Relaxed structures: R-3m Sr2NBr(0001) on P63/mmc WSe2(0001)

6 cells of Sr2NBr(0001) on 8 of WSe2(0001), with [1-100] along [11-20]; the film is strained by −2.9% and −2.9% in the plane and +1.9% along its normal. The learned potential PET-MAD placed the film on the substrate, for up to three pairs of terminations. DFT then relaxed up to 6 Å on each side of the interface, with the rest of the substrate held and the rest of the film rigid, and the same atoms of each slab alone.

The interface (18 Br, 18 N, 64 Se, 36 Sr and 32 W atoms), relaxed in r2SCAN+rVV10:
168
Lattice="6.5986 0 0 0 11.4292 0 0 0 64" pbc="T T F"
Se 1.656 0.946 7.745
Se 4.955 0.946 7.745
Se 0.006 3.803 7.745
Se 3.306 3.803 7.745
Se 1.656 6.66 7.745
Se 4.955 6.66 7.745
Se 0.006 9.518 7.745
Se 3.306 9.518 7.745
W 0.004 1.898 9.409
W 3.303 1.898 9.409
W 1.653 4.755 9.409
W 4.953 4.755 9.409
W 0.004 7.613 9.409
W 3.303 7.613 9.409
W 1.653 10.47 9.409
W 4.953 10.47 9.409
Se 1.653 0.945 11.069
Se 4.953 0.945 11.069
Se 0.004 3.803 11.069
Se 3.303 3.803 11.069
Se 1.653 6.66 11.069
Se 4.953 6.66 11.069
Se 0.004 9.517 11.069
Se 3.303 9.517 11.069
Se 0 1.905 14.385
Se 3.299 1.905 14.385
Se 1.65 4.762 14.385
Se 4.949 4.762 14.385
Se 0 7.619 14.385
Se 3.299 7.619 14.385
Se 1.65 10.477 14.385
Se 4.949 10.477 14.385
W 1.65 0.952 16.052
W 4.949 0.952 16.052
W 0 3.81 16.052
W 3.299 3.81 16.052
W 1.65 6.667 16.052
W 4.949 6.667 16.052
W 0 9.524 16.052
W 3.299 9.524 16.052
Se 0 1.905 17.718
Se 3.299 1.905 17.718
Se 1.65 4.762 17.718
Se 4.949 4.762 17.718
Se 0 7.619 17.718
Se 3.299 7.619 17.718
Se 1.65 10.477 17.718
Se 4.949 10.477 17.718
Se 1.65 0.952 20.927
Se 4.949 0.952 20.927
Se 0 3.81 20.927
Se 3.299 3.81 20.927
Se 1.65 6.667 20.927
Se 4.949 6.667 20.927
Se 0 9.524 20.927
Se 3.299 9.524 20.927
W 0 1.905 22.593
W 3.299 1.905 22.593
W 1.65 4.762 22.593
W 4.949 4.762 22.593
W 0 7.619 22.593
W 3.299 7.619 22.593
W 1.65 10.477 22.593
W 4.949 10.477 22.593
Se 1.65 0.952 24.26
Se 4.949 0.952 24.26
Se 0 3.81 24.26
Se 3.299 3.81 24.26
Se 1.65 6.667 24.26
Se 4.949 6.667 24.26
Se 0 9.524 24.26
Se 3.299 9.524 24.26
Se 1.629 4.76 27.546
Se 4.927 4.76 27.546
Se 3.28 1.897 27.559
Se 6.578 1.901 27.557
Se 3.28 7.625 27.552
Se 6.579 7.623 27.55
Se 1.629 10.476 27.563
Se 4.93 10.476 27.562
W 1.629 0.952 29.229
W 4.931 0.952 29.23
W 3.278 3.808 29.215
W 6.577 3.812 29.216
W 1.632 6.664 29.213
W 4.928 6.666 29.213
W 3.28 9.524 29.228
W 6.578 9.522 29.229
Se 3.28 1.908 30.893
Se 6.58 1.916 30.887
Se 1.63 4.762 30.882
Se 4.923 4.763 30.876
Se 3.28 7.613 30.887
Se 6.581 7.606 30.876
Se 1.628 10.475 30.898
Se 4.929 10.474 30.898
Br 6.158 0.787 34.349
Br 6.21 4.606 34.34
Br 6.143 8.432 34.358
Sr 0.653 2.699 36.489
Sr 4.042 4.607 36.537
Sr 0.65 6.516 36.489
Sr 0.648 10.323 36.497
Sr 4.035 0.794 36.55
Sr 4.032 8.419 36.556
N 1.811 0.797 37.873
N 5.083 2.704 37.889
N 1.815 4.607 37.867
N 5.082 6.51 37.891
N 1.808 8.417 37.875
N 5.081 10.323 37.902
Sr 6.208 0.799 39.24
Sr 2.884 2.705 39.222
Sr 6.21 4.607 39.233
Sr 2.882 6.509 39.224
Sr 6.207 8.416 39.241
Sr 2.881 10.323 39.231
Br 3.996 0.798 41.577
Br 0.696 2.703 41.577
Br 3.996 4.607 41.577
Br 0.696 6.512 41.577
Br 3.996 8.417 41.577
Br 0.696 10.322 41.577
Sr 1.797 0.798 43.931
Sr 5.096 2.703 43.931
Sr 1.797 4.608 43.931
Sr 5.096 6.512 43.931
Sr 1.797 8.417 43.931
Sr 5.096 10.322 43.931
N 6.197 0.798 45.287
N 2.898 2.703 45.287
N 6.197 4.608 45.287
N 2.898 6.513 45.287
N 6.197 8.417 45.287
N 2.898 10.322 45.287
Sr 3.998 0.798 46.645
Sr 0.699 2.703 46.645
Sr 3.998 4.607 46.645
Sr 0.699 6.512 46.645
Sr 3.998 8.417 46.645
Sr 0.699 10.322 46.645
Br 1.796 0.798 49
Br 5.095 2.703 49
Br 1.796 4.607 49
Br 5.095 6.512 49
Br 1.796 8.417 49
Br 5.095 10.322 49
Sr 6.181 0.797 51.343
Sr 6.181 4.606 51.343
Sr 6.181 8.416 51.343
Sr 2.911 2.7 51.357
Sr 2.911 6.51 51.357
Sr 2.911 10.32 51.357
N 3.975 0.794 52.702
N 0.71 2.701 52.671
N 3.975 4.604 52.702
N 0.71 6.511 52.671
N 3.975 8.414 52.702
N 0.71 10.321 52.671
Sr 1.758 0.794 54.031
Sr 1.758 4.604 54.031
Sr 1.758 8.414 54.031
Sr 5.148 2.701 54.097
Sr 5.148 6.51 54.097
Sr 5.148 10.32 54.097
Br 6.231 0.797 56.243
Br 6.231 4.607 56.243
Br 6.231 8.417 56.243

The strained slab of R-3m Sr2NBr(0001) alone (18 Br, 18 N and 36 Sr atoms), relaxed in r2SCAN+rVV10:
72
Lattice="6.5986 0 0 0 11.4292 0 0 0 35.84" pbc="T T F"
Br 6.165 0.798 6.973
Br 6.164 4.608 6.973
Br 6.165 8.418 6.973
Sr 0.648 2.702 9.119
Sr 0.648 6.512 9.119
Sr 0.647 10.322 9.119
Sr 4.04 0.797 9.182
Sr 4.04 4.607 9.182
Sr 4.04 8.416 9.182
N 1.812 0.798 10.499
N 5.083 2.703 10.528
N 1.812 4.607 10.499
N 5.083 6.513 10.528
N 1.812 8.417 10.499
N 5.083 10.322 10.528
Sr 6.211 0.797 11.869
Sr 2.883 2.702 11.855
Sr 6.211 4.607 11.869
Sr 2.883 6.511 11.855
Sr 6.211 8.416 11.869
Sr 2.883 10.321 11.855
Br 3.998 0.797 14.208
Br 0.699 2.702 14.208
Br 3.998 4.607 14.208
Br 0.699 6.512 14.208
Br 3.998 8.417 14.208
Br 0.699 10.321 14.208
Sr 1.799 0.797 16.562
Sr 5.099 2.702 16.562
Sr 1.799 4.607 16.562
Sr 5.099 6.512 16.562
Sr 1.799 8.417 16.562
Sr 5.099 10.322 16.562
N 6.2 0.797 17.918
N 2.9 2.702 17.918
N 6.2 4.607 17.918
N 2.9 6.512 17.918
N 6.2 8.417 17.918
N 2.9 10.322 17.918
Sr 4 0.797 19.275
Sr 0.701 2.702 19.275
Sr 4 4.607 19.275
Sr 0.701 6.512 19.275
Sr 4 8.417 19.275
Sr 0.701 10.322 19.275
Br 1.798 0.797 21.631
Br 5.098 2.702 21.631
Br 1.798 4.607 21.631
Br 5.098 6.512 21.631
Br 1.798 8.417 21.631
Br 5.098 10.321 21.631
Sr 6.184 0.796 23.975
Sr 2.913 2.7 23.988
Sr 6.184 4.606 23.975
Sr 2.913 6.51 23.988
Sr 6.184 8.416 23.975
Sr 2.913 10.319 23.988
N 3.977 0.794 25.333
N 0.712 2.701 25.302
N 3.977 4.603 25.333
N 0.712 6.511 25.302
N 3.977 8.413 25.333
N 0.712 10.32 25.302
Sr 1.76 0.794 26.662
Sr 5.15 2.7 26.728
Sr 1.76 4.604 26.662
Sr 5.15 6.51 26.728
Sr 1.76 8.413 26.662
Sr 5.15 10.32 26.728
Br 6.233 0.797 28.874
Br 6.233 4.606 28.874
Br 6.233 8.416 28.874
